Relaxed structures from a DFT study of B on Al's site in InAl7N8 (Cm)

They can include metastable forms and reference structures, such as a clean host or a free molecule. Learned potentials proposed many of the starting structures, and made any amorphous part.

A periodic cell (27 Al, 1 B, 4 In and 32 N atoms, charge +1, atomic moments summing to 0.7 μB), relaxed in r2SCAN:
64
Lattice="-5.0701 6.3149 5.4776 5.0701 6.3149 -5.4776 -5.1002 6.3149 -5.4806" pbc="T T T"
Al -0.025 10.947 -8.238
N -0.749 9.441 -7.421
Al -2.64 9.471 -7.311
Al -2.586 12.621 -7.303
Al -2.59 15.76 -7.344
N -0.688 12.371 -7.151
N -2.991 6.322 -5.472
Al -5.11 9.529 -5.451
N -3.178 9.496 -5.459
In 0.001 9.466 -5.468
N 2.125 9.473 -5.452
N -3.009 12.636 -5.469
N -3.143 15.789 -5.489
Al -0.035 6.324 -5.434
In -5.092 6.358 -5.416
N 1.941 6.352 -5.426
Al -0.028 12.63 -5.362
Al -2.587 7.91 -4.559
N -0.712 7.788 -4.458
Al 2.565 7.919 -4.473
N -5.758 10.978 -4.478
Al -2.556 11.069 -4.521
Al -2.565 14.213 -4.523
N -5.752 14.328 -4.472
N -5.766 17.259 -4.482
N -0.675 11.152 -4.434
N -5.659 8.073 -4.276
B -4.948 8.368 -2.987
N -3.454 7.993 -2.766
Al -5.083 11.076 -2.755
N -3.199 4.719 -2.736
N 1.865 4.75 -2.718
Al -0.057 4.759 -2.743
Al -0.039 7.887 -2.731
N 1.882 7.87 -2.706
N -3.186 11.068 -2.71
Al -0.019 11.071 -2.69
Al -5.104 14.208 -2.728
N -3.193 14.239 -2.71
N -5.691 9.342 -2.107
N -0.807 6.34 -2.002
Al -2.713 6.34 -1.85
N -0.704 12.648 -1.911
Al -2.511 3.164 -1.818
N -0.593 3.163 -1.799
Al -2.541 9.512 -1.819
N -0.621 9.465 -1.824
Al -7.598 12.63 -1.825
N -5.673 12.614 -1.808
Al -2.597 12.657 -1.81
In -0.027 6.338 -0.053
In -5.077 9.436 -0.063
N -3.171 6.335 0.02
N -2.976 9.479 0.004
Al -0.022 9.475 0.018
Al -7.613 11.052 0.929
Al -2.535 4.756 0.951
N -5.756 7.795 1.023
Al -2.533 7.91 0.958
N -5.732 11.135 0.97
Al -2.549 11.056 0.953
N -3.157 4.74 2.768
Al -5.091 7.886 2.767
N -3.179 7.873 2.761

A periodic cell (55 Al, 1 B, 8 In and 64 N atoms, charge +1, atomic moments summing to 0.7 μB), relaxed in r2SCAN:
128
Lattice="-10.1702 -6.3149 -0.003 10.1702 -6.3149 0.003 0.0301 -6.3149 10.9582" pbc="T T T"
In -5.053 -9.469 0.003
N -2.928 -9.483 0.029
Al -0.002 -9.425 0.032
N 1.931 -9.444 0.017
N -8.062 -6.31 0.004
Al -5.127 -6.303 0.038
N -3.172 -6.309 0.032
N 2.122 -6.296 0.004
Al 5.082 -6.297 0.044
N -2.977 -3.155 0.01
Al -0.027 -3.154 0.034
N 1.923 -3.152 0.029
In 0.005 -12.596 0.065
N 7.056 -6.288 0.053
Al 2.506 -11.035 0.925
Al -7.621 -7.891 0.944
Al 2.564 -7.865 0.946
Al -2.498 -11.034 1.013
N -0.653 -7.976 1.008
Al -2.535 -7.88 0.957
Al 7.623 -7.897 0.967
N -5.742 -7.778 1.011
N 4.437 -7.767 1.01
N -5.792 -4.835 1.022
N 4.436 -4.838 1.022
Al -2.547 -4.732 0.958
Al 2.557 -4.724 0.958
N -0.666 -4.617 1.023
N -0.669 -1.688 1.018
N -0.551 -10.876 1.206
B 0.155 -10.572 2.495
N 1.647 -10.948 2.716
N -8.282 -7.906 2.749
Al 0.02 -7.88 2.729
Al -0.006 -1.692 2.74
N -3.173 -11.085 2.78
Al 5.053 -11.064 2.756
Al -5.11 -7.862 2.758
N -3.168 -7.889 2.77
N 1.917 -7.884 2.754
Al 5.056 -7.88 2.759
N 6.967 -7.897 2.771
N -3.203 -4.768 2.765
Al -0.008 -4.743 2.759
N 1.906 -4.71 2.766
Al 5.073 -4.747 2.764
N -0.588 -9.603 3.379
N -5.877 -6.29 3.502
N 4.381 -6.309 3.528
N -0.73 -3.209 3.539
Al 2.386 -12.607 3.641
Al -2.563 -9.503 3.618
Al -2.559 -12.655 3.669
Al -7.579 -9.463 3.655
N -5.659 -9.461 3.661
N 4.468 -9.478 3.659
Al 7.552 -9.491 3.664
Al 2.553 -9.437 3.663
Al -2.501 -6.322 3.66
N -0.576 -6.343 3.672
Al 2.497 -6.296 3.659
N -0.666 -12.904 3.822
In 0.017 -9.507 5.423
N -2.973 -12.64 5.504
N 1.928 -12.615 5.506
In 5.085 -12.619 5.452
N -8.042 -9.464 5.482
Al -5.075 -9.465 5.502
N -3.098 -9.476 5.475
N 2.12 -9.467 5.486
Al 5.057 -9.473 5.519
N 7.011 -9.479 5.513
N -2.967 -6.318 5.485
Al -0.001 -6.324 5.525
N 1.948 -6.305 5.507
In 5.085 -6.316 5.492
In 0.017 -3.172 5.491
Al 0.002 -12.65 5.598
Al -2.54 -14.219 6.449
Al 2.571 -14.207 6.431
Al -2.525 -11.057 6.438
Al 7.64 -11.059 6.443
Al -7.602 -11.038 6.435
Al 2.56 -11.038 6.442
Al -2.515 -7.892 6.431
Al 2.552 -7.889 6.442
N -0.659 -14.124 6.527
N -0.648 -11.16 6.495
N -5.721 -10.922 6.487
N 4.435 -10.939 6.5
N -5.717 -8.001 6.482
N 4.43 -8.01 6.503
N -0.631 -7.809 6.477
N -0.649 -4.865 6.507
N 1.927 -14.179 8.238
Al 5.102 -14.216 8.232
N -8.243 -11.057 8.241
Al 0.005 -11.06 8.24
N 1.921 -11.064 8.246
Al -5.081 -11.028 8.234
N -3.166 -11.031 8.241
Al 5.097 -11.03 8.241
N -3.151 -7.908 8.244
Al 0.008 -7.876 8.242
N 1.921 -7.875 8.248
Al 5.084 -7.91 8.246
Al 0.015 -4.76 8.247
N -3.17 -14.229 8.259
Al 0.012 -14.195 8.258
N 7.013 -11.032 8.255
N -0.698 -12.627 9
N -5.773 -9.463 8.996
N 4.397 -9.472 9.016
N -0.676 -6.309 9.045
Al -2.474 -15.789 9.141
Al 2.512 -15.773 9.121
Al -7.571 -12.625 9.127
N -5.65 -12.622 9.145
Al -2.589 -12.626 9.137
Al 2.621 -12.621 9.134
Al 7.602 -12.625 9.144
Al -2.478 -9.473 9.135
N -0.558 -9.47 9.148
Al 2.507 -9.47 9.138
N -0.551 -15.799 9.168
N 4.545 -12.625 9.152
In 0.044 -12.603 10.944
In 5.111 -15.786 10.958

A periodic cell (28 Al, 4 In and 32 N atoms), relaxed in HSE06:
64
Lattice="-5.0701 6.3149 5.4776 5.0701 6.3149 -5.4776 -5.1002 6.3149 -5.4806" pbc="T T T"
Al -0.038 11.033 -8.201
N -0.736 9.472 -7.433
Al -2.628 9.472 -7.304
Al -2.52 12.63 -7.303
N -0.599 12.63 -7.293
Al -2.628 15.787 -7.304
N -2.984 6.315 -5.47
In -0.004 9.472 -5.484
N 2.101 9.472 -5.469
In -5.089 12.63 -5.486
N -2.984 12.63 -5.47
Al -0.038 6.315 -5.439
N 1.915 6.315 -5.448
Al -5.123 9.472 -5.44
N -3.17 9.472 -5.45
Al -0.038 12.63 -5.439
Al -5.123 15.787 -5.44
N -3.17 15.787 -5.45
N -0.67 7.788 -4.468
Al -2.551 7.893 -4.522
Al 2.534 7.895 -4.521
N -5.755 7.999 -4.469
N -5.755 10.946 -4.469
Al -2.551 11.052 -4.522
N -0.67 11.156 -4.468
Al -2.551 14.208 -4.522
N -5.755 14.314 -4.469
N -5.755 17.261 -4.469
N -3.19 4.718 -2.712
Al -0.023 4.754 -2.722
N 1.895 4.754 -2.711
Al -5.108 7.911 -2.724
N -3.19 7.912 -2.712
Al -0.023 7.876 -2.722
N 1.895 7.875 -2.711
Al -5.108 11.033 -2.724
N -3.19 11.033 -2.712
Al -0.023 11.069 -2.722
Al -5.108 14.226 -2.724
N -3.19 14.227 -2.712
N -0.721 6.315 -1.953
N -5.806 9.472 -1.955
N -0.721 12.63 -1.953
Al -2.506 3.157 -1.824
N -0.584 3.157 -1.814
Al -2.613 6.315 -1.825
Al -2.506 9.472 -1.824
N -0.584 9.472 -1.814
Al -7.59 12.63 -1.825
N -5.669 12.63 -1.815
Al -2.613 12.63 -1.825
N -3.155 6.315 0.029
In -5.074 9.472 -0.007
N -2.969 9.472 0.009
In -10.16 12.63 -0.008
Al -2.536 4.735 0.957
N -5.74 7.788 1.01
Al -2.536 7.895 0.957
Al -7.621 11.052 0.955
Al -2.536 11.05 0.957
N -5.74 11.156 1.01
N -3.175 4.754 2.767
Al -5.093 7.876 2.755
N -3.175 7.875 2.767

A periodic cell (27 Al, 1 B, 4 In and 32 N atoms, charge +3, net moment 1 μB), relaxed in HSE06:
64
Lattice="-5.0701 6.3149 5.4776 5.0701 6.3149 -5.4776 -5.1002 6.3149 -5.4806" pbc="T T T"
Al -0.062 11.021 -8.22
N -0.674 12.722 -7.455
N -0.766 9.497 -7.411
Al -2.664 9.482 -7.293
Al -2.614 12.636 -7.318
Al -3.374 15.813 -7.266
N -3.016 6.326 -5.454
In 0.005 9.469 -5.475
N -3.009 12.641 -5.483
Al -0.052 6.301 -5.433
N 1.89 6.335 -5.432
Al -5.152 9.435 -5.354
N -3.215 9.475 -5.418
N 2.12 9.464 -5.435
N -3.24 15.795 -5.417
Al -5.191 15.778 -5.323
Al -2.575 7.912 -4.575
Al -2.538 11.07 -4.562
N -0.724 7.782 -4.474
Al 2.465 7.884 -4.48
N -0.673 11.199 -4.537
Al -2.574 14.224 -4.531
N -5.791 17.279 -4.456
N -5.764 10.913 -4.383
N -5.772 14.262 -4.447
N -5.802 7.899 -4.246
B -5.42 7.533 -2.886
Al -0.093 7.813 -2.758
Al -0.057 11.209 -2.799
Al -4.927 11.287 -2.824
N -3.221 4.738 -2.71
Al -0.057 4.704 -2.739
N 1.844 4.758 -2.701
N 1.809 7.881 -2.696
N -3.1 11.103 -2.702
Al -5.121 14.264 -2.705
N -3.21 14.26 -2.715
N -3.149 8.088 -2.59
N -4.445 8.477 -2.287
N -0.777 6.285 -1.979
N -0.731 12.703 -1.948
Al -2.52 3.168 -1.805
N -0.603 3.15 -1.754
Al -2.631 6.264 -1.78
N -0.419 9.518 -1.81
Al -7.614 12.646 -1.815
N -5.678 12.625 -1.8
Al -2.599 12.723 -1.792
Al -2.349 9.631 -1.746
In -4.987 9.433 -0.122
N -3.181 6.32 0.027
In -0.019 6.289 -0.034
Al -5.123 6.366 -0.016
N -2.901 9.504 0.027
In -0.012 12.612 -0.008
N -5.75 7.839 0.949
Al -7.64 11.047 0.946
N -5.745 11.078 0.929
Al -2.557 4.733 0.987
Al -2.542 7.893 0.976
Al -2.563 11.083 0.992
Al -5.098 7.929 2.739
N -3.213 4.789 2.772
N -3.189 7.887 2.77

A periodic cell (27 Al, 1 B, 4 In and 32 N atoms, charge +1, net moment 1 μB), relaxed in HSE06:
64
Lattice="-5.0701 6.3149 5.4776 5.0701 6.3149 -5.4776 -5.1002 6.3149 -5.4806" pbc="T T T"
Al -0.027 10.942 -8.234
N -0.744 9.435 -7.42
Al -2.638 9.476 -7.313
Al -2.589 12.614 -7.299
Al -2.588 15.755 -7.346
N -0.69 12.358 -7.141
N -2.994 6.324 -5.472
Al -5.108 9.528 -5.454
N -3.176 9.499 -5.461
In 0 9.474 -5.47
N 2.12 9.47 -5.454
N -3.023 12.637 -5.471
N -3.142 15.788 -5.493
Al -0.036 6.323 -5.432
In -5.09 6.363 -5.41
N 1.944 6.354 -5.425
Al -0.024 12.621 -5.355
Al -2.587 7.912 -4.558
N -0.709 7.794 -4.465
Al 2.567 7.92 -4.47
N -5.756 10.979 -4.481
Al -2.553 11.074 -4.522
Al -2.564 14.21 -4.528
N -5.753 14.331 -4.471
N -5.763 17.263 -4.48
N -0.671 11.149 -4.427
N -5.652 8.073 -4.279
B -4.943 8.38 -2.995
N -3.456 8.003 -2.771
Al -5.082 11.072 -2.754
N -3.201 4.719 -2.737
Al -0.065 4.759 -2.746
N 1.855 4.752 -2.718
Al -0.044 7.885 -2.734
N 1.881 7.864 -2.704
N -3.184 11.07 -2.71
Al -0.018 11.071 -2.683
Al -5.106 14.204 -2.726
N -3.191 14.236 -2.713
N -5.683 9.34 -2.104
N -0.81 6.341 -1.998
Al -2.718 6.344 -1.853
N -0.698 12.651 -1.902
Al -2.512 3.161 -1.82
N -0.595 3.163 -1.801
Al -2.541 9.513 -1.821
N -0.62 9.464 -1.822
Al -7.598 12.63 -1.825
N -5.672 12.609 -1.807
Al -2.593 12.658 -1.809
In -0.033 6.344 -0.051
In -5.076 9.431 -0.07
N -3.17 6.335 0.021
N -2.98 9.484 0.003
Al -0.023 9.477 0.018
Al -7.614 11.052 0.926
Al -2.534 4.751 0.951
N -5.752 7.795 1.017
Al -2.535 7.914 0.957
N -5.733 11.127 0.962
Al -2.551 11.059 0.957
N -3.154 4.738 2.769
Al -5.092 7.887 2.765
N -3.178 7.875 2.762

A periodic cell (27 Al, 1 B, 4 In and 32 N atoms), relaxed in HSE06:
64
Lattice="-5.0701 6.3149 5.4776 5.0701 6.3149 -5.4776 -5.1002 6.3149 -5.4806" pbc="T T T"
Al -0.031 11.082 -8.217
N -0.724 9.504 -7.428
N -0.539 12.812 -7.4
Al -2.623 9.485 -7.295
Al -2.483 12.673 -7.329
Al -2.583 15.744 -7.331
N -2.994 6.311 -5.467
In 0.007 9.463 -5.471
N 2.126 9.455 -5.45
N -2.966 12.637 -5.493
N -3.152 15.782 -5.474
In -5.101 6.347 -5.43
Al -0.041 6.314 -5.429
N 1.93 6.33 -5.433
Al -5.114 9.463 -5.38
N -3.171 9.481 -5.443
N -0.716 7.788 -4.463
Al -2.611 7.894 -4.508
Al 2.572 7.895 -4.469
N -5.755 10.958 -4.471
Al -2.537 11.063 -4.532
N -0.65 11.181 -4.491
Al -2.546 14.209 -4.522
N -5.745 14.313 -4.474
N -5.755 17.255 -4.477
N -5.68 7.999 -4.254
B -5.095 7.941 -2.751
N -3.188 4.712 -2.717
Al -0.028 4.752 -2.718
N 1.905 4.772 -2.704
N -3.405 7.919 -2.722
Al -0.045 7.877 -2.729
N 1.858 7.876 -2.712
Al -5.091 10.983 -2.74
N -3.181 11.041 -2.721
Al -0.021 11.072 -2.72
Al -5.107 14.229 -2.722
N -3.187 14.228 -2.71
N -5.715 9.283 -2.064
N -0.768 6.323 -1.971
N -0.706 12.636 -1.924
N -0.573 3.146 -1.777
Al -2.499 3.155 -1.814
Al -2.68 6.336 -1.84
Al -2.56 9.459 -1.837
N -0.623 9.466 -1.832
Al -7.588 12.619 -1.817
N -5.663 12.595 -1.811
Al -2.606 12.633 -1.817
In -5.083 9.441 -0.06
N -3.159 6.321 0.027
In 0.014 6.315 -0.03
Al -5.104 6.359 0.002
N -2.977 9.472 0.007
Al -0.026 9.474 0.022
Al -7.617 11.046 0.947
Al -2.534 4.743 0.953
N -5.737 7.796 1.023
Al -2.53 7.898 0.956
Al -2.538 11.046 0.955
N -5.729 11.129 0.994
N -3.154 4.732 2.772
Al -5.08 7.877 2.766
N -3.158 7.876 2.773

A periodic cell (27 Al, 1 B, 4 In and 32 N atoms, charge +1, net moment 1 μB), relaxed in HSE06:
64
Lattice="-5.0701 6.3149 5.4776 5.0701 6.3149 -5.4776 -5.1002 6.3149 -5.4806" pbc="T T T"
Al -0.022 11.082 -8.206
N -0.72 9.507 -7.432
N -0.529 12.808 -7.391
Al -2.615 9.484 -7.305
Al -2.485 12.667 -7.324
Al -2.605 15.741 -7.336
In -5.092 6.313 -5.478
N -3.007 6.326 -5.462
In 0.005 9.464 -5.474
N -2.967 12.637 -5.493
N -3.151 15.787 -5.479
Al -0.044 6.314 -5.437
N 1.932 6.329 -5.438
N 2.132 9.445 -5.448
Al -5.076 9.495 -5.429
N -3.162 9.478 -5.447
N -0.71 7.785 -4.465
Al -2.599 7.901 -4.499
Al 2.513 7.884 -4.466
N -5.749 10.945 -4.483
Al -2.531 11.068 -4.534
N -0.647 11.183 -4.491
Al -2.548 14.209 -4.525
N -5.746 14.323 -4.477
N -5.761 17.277 -4.47
N -5.689 8.032 -4.18
Al -5.081 10.986 -2.753
N -3.187 4.706 -2.715
Al -0.027 4.756 -2.724
N 1.903 4.771 -2.707
B -5.049 7.885 -2.688
N -3.396 7.905 -2.709
Al -0.051 7.873 -2.725
N 1.851 7.868 -2.707
N -3.18 11.038 -2.724
Al -0.016 11.065 -2.729
Al -5.105 14.232 -2.725
N -3.189 14.226 -2.714
N -5.72 9.258 -2.105
N -0.768 6.318 -1.972
N -0.711 12.644 -1.935
Al -2.499 3.148 -1.817
N -0.57 3.145 -1.785
Al -2.67 6.321 -1.832
Al -2.556 9.461 -1.836
N -0.622 9.469 -1.832
Al -7.586 12.625 -1.828
N -5.663 12.59 -1.817
Al -2.615 12.634 -1.826
In -5.083 9.443 -0.061
N -3.153 6.315 0.031
In 0.016 6.324 -0.033
Al -5.094 6.356 0.009
N -2.982 9.473 0.003
Al -0.019 9.474 0.011
Al -2.534 4.736 0.952
N -5.737 7.799 1.012
Al -2.53 7.895 0.953
Al -7.62 11.043 0.953
Al -2.552 11.048 0.958
N -5.735 11.13 0.982
N -3.15 4.732 2.773
Al -5.074 7.885 2.752
N -3.158 7.878 2.768

A periodic cell (27 Al, 1 B, 4 In and 32 N atoms, charge +2), relaxed in HSE06:
64
Lattice="-5.0701 6.3149 5.4776 5.0701 6.3149 -5.4776 -5.1002 6.3149 -5.4806" pbc="T T T"
Al -0.058 11.041 -8.214
N -0.622 12.791 -7.46
N -0.75 9.474 -7.426
Al -2.651 9.479 -7.294
Al -2.577 12.657 -7.322
Al -3.389 15.808 -7.263
In 0.001 9.451 -5.48
N -2.999 12.652 -5.493
In -5.101 18.925 -5.476
N -3.002 6.333 -5.445
N 1.889 6.329 -5.435
Al -5.156 9.428 -5.371
N -3.213 9.493 -5.434
N 2.113 9.461 -5.442
N -3.241 15.798 -5.412
Al -5.201 15.77 -5.313
Al -2.525 11.083 -4.567
N -0.659 11.197 -4.555
N -0.738 7.768 -4.481
Al -2.611 7.943 -4.536
Al 2.479 7.88 -4.491
Al -2.569 14.225 -4.523
N -5.765 10.898 -4.408
N -5.764 14.248 -4.442
N -5.789 17.277 -4.448
N -5.793 7.898 -4.275
B -5.408 7.683 -2.861
Al -0.097 7.803 -2.764
Al -4.886 10.95 -2.797
Al -0.073 11.203 -2.8
Al -0.06 4.718 -2.733
N -3.22 4.758 -2.702
N 1.858 4.771 -2.692
N 1.812 7.883 -2.706
N -3.031 11.108 -2.72
Al -5.114 14.19 -2.702
N -3.205 14.26 -2.71
N -3.234 8.135 -2.605
N -4.648 8.85 -2.307
N -0.805 6.298 -1.971
N -0.722 12.701 -1.938
Al -2.524 3.179 -1.809
N -0.602 3.151 -1.765
Al -2.689 6.342 -1.784
N -0.42 9.504 -1.808
Al -2.371 9.604 -1.755
N -5.642 12.496 -1.826
Al -7.581 12.613 -1.811
Al -2.602 12.708 -1.804
In -4.989 9.4 -0.136
N -3.182 6.326 0.044
In -0.017 6.267 -0.018
Al -5.116 6.38 -0.016
N -2.885 9.499 0.043
Al -5.129 12.585 0.029
N -5.735 11.057 0.943
Al -2.549 4.729 0.983
N -5.748 7.827 0.977
Al -2.534 7.891 0.986
Al -7.631 11.054 0.957
Al -2.562 11.079 0.992
Al -5.088 7.921 2.749
N -3.223 4.777 2.77
N -3.172 7.874 2.784

A periodic cell (27 Al, 1 B, 4 In and 32 N atoms, charge +4), relaxed in HSE06:
64
Lattice="-5.0701 6.3149 5.4776 5.0701 6.3149 -5.4776 -5.1002 6.3149 -5.4806" pbc="T T T"
Al -0.074 11.011 -8.221
N -0.675 12.723 -7.451
N -0.774 9.503 -7.404
Al -2.667 9.485 -7.301
Al -2.624 12.64 -7.315
Al -3.363 15.811 -7.262
N -3.026 6.306 -5.47
In 0.014 9.479 -5.475
N -3.003 12.636 -5.481
Al -0.063 12.677 -5.483
Al -0.042 6.308 -5.432
N 1.894 6.335 -5.431
Al -5.151 9.443 -5.361
N -3.215 9.469 -5.414
N 2.127 9.464 -5.438
N -3.234 15.79 -5.416
Al -5.177 15.779 -5.317
Al -2.536 7.886 -4.676
Al -2.537 11.067 -4.559
N -0.715 7.789 -4.476
Al 2.454 7.885 -4.475
N -0.675 11.198 -4.531
Al -2.575 14.219 -4.53
N -5.795 17.279 -4.457
N -5.756 10.919 -4.382
N -5.776 14.269 -4.446
N -5.807 7.909 -4.241
B -5.429 7.481 -2.918
Al -0.1 7.825 -2.756
Al -0.045 11.213 -2.8
Al -4.936 11.358 -2.833
N -3.231 4.701 -2.718
Al -0.05 4.705 -2.738
N 1.844 4.764 -2.697
N 1.799 7.881 -2.693
N -3.197 8.245 -2.653
N -3.12 11.119 -2.699
Al -5.13 14.279 -2.701
N -3.219 14.252 -2.72
N -4.399 8.378 -2.323
N -0.783 6.291 -1.972
N -0.735 12.701 -1.95
Al -2.517 3.127 -1.806
N -0.603 3.153 -1.756
N -0.424 9.527 -1.804
Al -7.618 12.644 -1.829
N -5.688 12.653 -1.79
Al -2.6 12.734 -1.789
Al -2.573 6.069 -1.697
Al -2.321 9.725 -1.706
In -5.005 9.454 -0.078
N -3.184 6.311 0.031
In -0.004 6.304 -0.026
N -2.922 9.507 0.025
In -0.019 12.611 -0.013
Al -7.642 11.04 0.937
N -5.752 11.101 0.942
Al -2.548 4.715 1.007
N -5.75 7.837 0.95
Al -2.541 7.896 0.976
Al -2.565 11.089 0.999
Al -5.097 7.926 2.742
N -3.209 4.784 2.774
N -3.192 7.888 2.765

A periodic cell (27 Al, 1 B, 4 In and 32 N atoms, charge -2), relaxed in HSE06:
64
Lattice="-5.0701 6.3149 5.4776 5.0701 6.3149 -5.4776 -5.1002 6.3149 -5.4806" pbc="T T T"
Al -0.025 11.105 -8.226
N -0.626 12.79 -7.458
N -0.714 9.546 -7.435
Al -2.607 9.475 -7.295
Al -2.569 12.656 -7.332
Al -2.708 15.721 -7.327
In -5.074 6.331 -5.492
N -2.978 6.31 -5.476
N 1.963 6.301 -5.462
In 0.021 9.462 -5.481
N -2.924 12.654 -5.481
N -3.184 15.8 -5.453
N -3.143 9.466 -5.437
N 2.135 9.464 -5.443
In -5.036 12.591 -5.383
Al -5.098 9.434 -5.311
N -0.62 7.74 -4.538
Al -2.502 7.87 -4.495
Al 2.488 7.866 -4.497
Al -2.494 11.066 -4.541
N -0.609 11.221 -4.539
N -5.707 14.318 -4.462
Al -2.484 14.259 -4.547
N -5.724 17.274 -4.482
N -5.715 10.913 -4.362
N -5.753 7.91 -4.318
B -5.633 7.834 -2.797
N -3.103 11.053 -2.765
Al -0.004 11.103 -2.757
N -3.199 4.731 -2.669
N 1.912 4.745 -2.704
Al -0.131 7.843 -2.735
N 1.763 7.832 -2.736
N -2.954 7.916 -2.711
Al -5.081 14.277 -2.724
N -3.147 14.255 -2.719
Al -0.013 4.743 -2.644
Al -5.069 10.921 -2.527
N -5.991 9.058 -2.164
N -0.688 12.671 -1.981
N -5.683 12.729 -1.861
Al -2.477 3.172 -1.798
N -0.672 6.286 -1.838
Al -2.566 6.35 -1.82
Al -2.485 9.471 -1.828
N -0.536 9.515 -1.843
Al -7.564 12.647 -1.827
Al -2.588 12.63 -1.845
N -0.555 3.133 -1.716
In -5.015 9.668 -0.216
N -3.131 6.312 0.036
Al -5.082 6.435 -0.032
N -2.836 9.44 0.038
Al -0.042 9.477 0.02
Al -5.099 12.48 -0.021
N -5.67 7.917 0.947
Al -2.511 11.029 0.946
Al -2.495 4.732 0.985
Al -2.498 7.893 0.962
Al -7.619 11.056 0.986
N -5.801 11.177 1.179
Al -5.069 7.925 2.718
N -3.159 4.759 2.774
N -3.159 7.89 2.767

A periodic cell (28 Al, 4 In and 32 N atoms), relaxed in DD-RSH-CAM:
64
Lattice="-5.0701 6.3149 5.4776 5.0701 6.3149 -5.4776 -5.1002 6.3149 -5.4806" pbc="T T T"
Al -0.039 11.032 -8.202
N -0.736 9.472 -7.434
Al -2.626 9.472 -7.305
Al -2.521 12.63 -7.302
N -0.6 12.63 -7.293
Al -2.626 15.787 -7.305
N -2.984 6.315 -5.47
In -0.007 9.472 -5.483
N 2.101 9.472 -5.469
In -5.092 12.63 -5.484
N -2.984 12.63 -5.47
Al -0.039 6.315 -5.437
N 1.917 6.315 -5.448
Al -5.124 9.472 -5.439
N -3.168 9.472 -5.45
Al -0.039 12.63 -5.437
Al -5.124 15.787 -5.439
N -3.168 15.787 -5.45
N -0.67 7.786 -4.467
Al -2.549 7.891 -4.522
Al 2.536 7.897 -4.521
N -5.755 8.001 -4.468
N -5.755 10.944 -4.468
Al -2.549 11.054 -4.522
N -0.67 11.158 -4.467
Al -2.549 14.205 -4.522
N -5.755 14.316 -4.468
N -5.755 17.258 -4.468
N -3.191 4.718 -2.713
Al -0.024 4.755 -2.723
N 1.894 4.754 -2.711
Al -5.109 7.913 -2.725
N -3.191 7.911 -2.713
Al -0.024 7.875 -2.723
N 1.894 7.876 -2.711
Al -5.109 11.032 -2.725
N -3.191 11.033 -2.713
Al -0.024 11.07 -2.723
Al -5.109 14.228 -2.725
N -3.191 14.226 -2.713
N -0.721 6.315 -1.955
N -5.806 9.472 -1.957
N -0.721 12.63 -1.955
Al -2.506 3.157 -1.823
N -0.585 3.157 -1.814
Al -2.611 6.315 -1.826
Al -2.506 9.472 -1.823
N -0.585 9.472 -1.814
Al -7.591 12.63 -1.824
N -5.67 12.63 -1.815
Al -2.611 12.63 -1.826
N -3.153 6.315 0.03
In -5.077 9.472 -0.005
N -2.969 9.472 0.009
In -10.162 12.63 -0.007
Al -2.534 4.733 0.957
N -5.74 7.786 1.011
Al -2.534 7.897 0.957
Al -2.534 11.048 0.957
Al -7.619 11.054 0.955
N -5.74 11.158 1.011
N -3.176 4.754 2.766
Al -5.094 7.875 2.754
N -3.176 7.876 2.766

A periodic cell (27 Al, 1 B, 4 In and 32 N atoms, charge +4), relaxed in DD-RSH-CAM:
64
Lattice="-5.0701 6.3149 5.4776 5.0701 6.3149 -5.4776 -5.1002 6.3149 -5.4806" pbc="T T T"
Al -0.078 11.014 -8.221
N -0.679 12.725 -7.454
N -0.771 9.504 -7.403
Al 2.553 9.433 -7.28
Al -2.664 9.487 -7.302
Al -2.625 12.641 -7.317
Al -3.385 15.807 -7.262
N -3.029 6.307 -5.468
In 0.013 9.48 -5.476
N -3.001 12.641 -5.484
Al -0.062 12.676 -5.477
Al -0.042 6.308 -5.432
N 1.896 6.334 -5.432
Al -5.15 9.444 -5.358
N -3.213 9.473 -5.418
N 2.128 9.465 -5.434
N -3.238 15.793 -5.415
Al -5.181 15.782 -5.313
Al -2.536 7.889 -4.677
Al -2.535 11.075 -4.563
N -0.717 7.786 -4.478
Al 2.453 7.884 -4.471
N -0.677 11.198 -4.529
Al -2.569 14.223 -4.533
N -5.797 17.279 -4.456
N -5.754 10.919 -4.379
N -5.777 14.273 -4.444
N -5.814 7.91 -4.234
B -5.424 7.482 -2.916
Al -0.103 7.817 -2.76
Al -0.047 11.217 -2.801
Al -4.934 11.362 -2.832
N -3.234 4.693 -2.713
Al -0.046 4.702 -2.743
N 1.845 4.762 -2.701
N 1.79 7.877 -2.693
N -3.21 8.29 -2.694
N -3.118 11.127 -2.7
Al -5.131 14.281 -2.702
N -3.218 14.251 -2.722
N -4.383 8.365 -2.335
N -0.782 6.284 -1.97
N -0.734 12.704 -1.952
N -0.606 3.153 -1.756
N -0.421 9.524 -1.806
Al -7.621 12.643 -1.825
N -5.692 12.655 -1.789
Al -2.598 12.735 -1.792
Al -2.558 6.026 -1.671
Al -2.321 9.729 -1.712
In -5.001 9.45 -0.085
N -3.18 6.306 0.039
In -0.001 6.308 -0.02
N -2.915 9.505 0.019
In -0.026 12.613 -0.012
Al -7.64 11.042 0.938
N -5.753 11.101 0.943
Al -2.544 4.708 1.02
N -5.747 7.835 0.952
Al -2.54 7.897 0.978
Al -2.564 11.086 0.996
Al -5.094 7.927 2.743
N -3.215 4.783 2.778
N -3.191 7.89 2.765
